NaCs3BrICl2 (P4/mmm)

NaCs3BrICl2 was derived from KTl3BrI3 (Pm-3m; itself a randomly generated crystal) by replacing Tl by Cs, then replacing 66.7% of the I by Cl in an ordered pattern, then replacing K by Na.

Method
The geometry is from PBEsol (Quantum ESPRESSO, 45 Ry cutoff) under symmetry constraints. Single-point runs followed with the hybrid HSE06@PBE (GPAW) and r2SCAN (VASP). Values from the machine-learned potential PET-OMat-S follow a separate relaxation.

Computing times, on virtual CPUs of a shared server
Method | k-points | One run
PBEsol (Quantum ESPRESSO) | 4×4×4 | 2.5 min on 4 CPUs
r2SCAN (VASP) | 4×4×4 | not given
HSE06@PBE (GPAW) | 2×2×2 | not given
PET-OMat-S | n/a | under 1 s on 1 CPU
One run is the wall time to compute the 8-atom cell from scratch, at fixed geometry with those k-points, plus any analysis of its bands, orbitals and charges, which differs between methods.

A machine-learned potential finds that this structure, once disturbed, distorts and gains at least 53 meV per atom. Spin-orbit coupling is left out of the properties listed below, though the crystal holds I. The formation energy's elemental references include the Br2 molecule and the I2 molecule.

Structure
The crystal is tetragonal (P4/mmm). Its primitive cell in fractional coordinates:
a, b, c = 7.139, 6.79, 7.139 Å; α, β, γ = 90°, 90°, 90°
Na 0.5 0.5 0.5
Br 0 0 0
Cl 0.5 0.5 0
Cl 0 0.5 0.5
I 0.5 0 0.5
Cs 0 0.5 0
Cs 0.5 0 0
Cs 0 0 0.5

Properties
Property | Method and value
Band gap (eV) | PBEsol gives 3.59, HSE06@PBE gives 4.55, r2SCAN gives 4.24
Formation energy (eV/atom) | PBEsol gives −1.759, PET-OMat-S gives −1.798
Volume per atom (Å³) | PBEsol gives 43.25, PET-OMat-S gives 46.67
Bulk modulus (GPa) | PET-OMat-S gives 11

In PBEsol the gap is direct; the valence edge is mainly I p.

Stability
At 0 K, PET-OMat-S finds it unstable, with imaginary vibration at the zone centre (down to 108i cm⁻¹).